Relaxed surfaces of CsAs4O6I (P6/mmm)

Miller indices refer to the conventional cell with roughly a = 5.3 Å, c = 9.7 Å. A slab's termination, or an adsorbate's site, needn't be the most stable one. Unless it was free, the lattice is the bulk crystal's, which may come from another functional.

A (0001) slab (16 As, 4 Cs, 4 I and 24 O atoms), relaxed in r2SCAN+rVV10:
48
Lattice="5.2682 0 0 0 9.1247 0 0 0 35.4762" pbc="T T F"
I 0 0 8.389
As 2.634 1.525 9.941
As 2.634 7.6 9.941
As 0 3.04 10.023
As 0 6.085 10.023
O 2.634 0 10.898
O 1.333 2.302 10.963
O 3.935 2.302 10.963
O 0 4.562 11.012
O 1.333 6.823 10.963
O 3.935 6.823 10.963
Cs 0 0 12.845
Cs 2.634 4.562 12.934
O 2.634 0 14.801
O 1.316 2.28 14.81
O 3.952 2.28 14.81
O 0 4.562 14.819
O 1.316 6.845 14.81
O 3.952 6.845 14.81
As 2.634 1.517 15.782
As 0 3.038 15.789
As 0 6.087 15.789
As 2.634 7.607 15.782
I 0 0 17.748
I 2.634 4.562 17.728
As 2.634 1.524 19.687
As 0 3.045 19.695
As 0 6.08 19.695
As 2.634 7.6 19.687
O 2.634 0 20.657
O 1.318 2.283 20.667
O 3.95 2.283 20.667
O 0 4.562 20.675
O 1.318 6.842 20.667
O 3.95 6.842 20.667
Cs 0 0 22.542
Cs 2.634 4.562 22.631
O 2.634 0 24.464
O 1.301 2.261 24.513
O 3.967 2.261 24.513
O 1.301 6.864 24.513
O 3.967 6.864 24.513
O 0 4.562 24.578
As 2.634 1.523 25.454
As 0 3.038 25.535
As 0 6.087 25.535
As 2.634 7.602 25.454
I 2.634 4.562 27.087

A (0001) slab (24 As, 6 Cs, 6 I and 36 O atoms), relaxed in r2SCAN+rVV10 with the first 26 atoms held:
72
Lattice="5.2682 0 0 0 9.1247 0 0 0 45.0243" pbc="T T F"
I 0 0 17.738
I 2.634 4.562 17.738
As 2.634 1.521 19.616
As 0 3.042 19.616
As 0 6.083 19.616
As 2.634 7.604 19.616
O 2.634 0 20.578
O 1.317 2.281 20.578
O 3.951 2.281 20.578
O 0 4.562 20.578
O 1.317 6.844 20.578
O 3.951 6.844 20.578
Cs 0 0 22.512
Cs 2.634 4.562 22.512
O 2.634 0 24.446
O 1.317 2.281 24.446
O 3.951 2.281 24.446
O 0 4.562 24.446
O 1.317 6.844 24.446
O 3.951 6.844 24.446
As 2.634 1.521 25.408
As 0 3.042 25.408
As 0 6.083 25.408
As 2.634 7.604 25.408
I 0 0 27.286
I 2.634 4.562 27.286
I 0 0 8.375
As 2.634 1.524 9.929
As 2.634 7.6 9.929
As 0 3.04 10.011
As 0 6.085 10.011
O 2.634 0 10.886
O 1.333 2.302 10.951
O 3.935 2.302 10.951
O 0 4.562 11
O 1.333 6.823 10.951
O 3.935 6.823 10.951
Cs 0 0 12.831
Cs 2.634 4.562 12.915
O 2.634 0 14.775
O 1.316 2.28 14.783
O 3.952 2.28 14.783
O 0 4.562 14.791
O 1.316 6.845 14.783
O 3.952 6.845 14.783
As 2.634 1.518 15.755
As 0 3.038 15.762
As 0 6.087 15.762
As 2.634 7.607 15.755
As 2.634 1.524 29.262
As 0 3.045 29.269
As 0 6.08 29.269
As 2.634 7.601 29.262
O 2.634 0 30.233
O 1.318 2.282 30.241
O 3.95 2.282 30.241
O 0 4.562 30.249
O 1.318 6.843 30.241
O 3.95 6.843 30.241
Cs 0 0 32.109
Cs 2.634 4.562 32.193
O 2.634 0 34.025
O 1.301 2.261 34.074
O 3.967 2.261 34.074
O 0 4.562 34.138
O 1.301 6.864 34.074
O 3.967 6.864 34.074
As 2.634 1.523 35.014
As 2.634 7.602 35.014
As 0 3.038 35.095
As 0 6.087 35.095
I 2.634 4.562 36.65
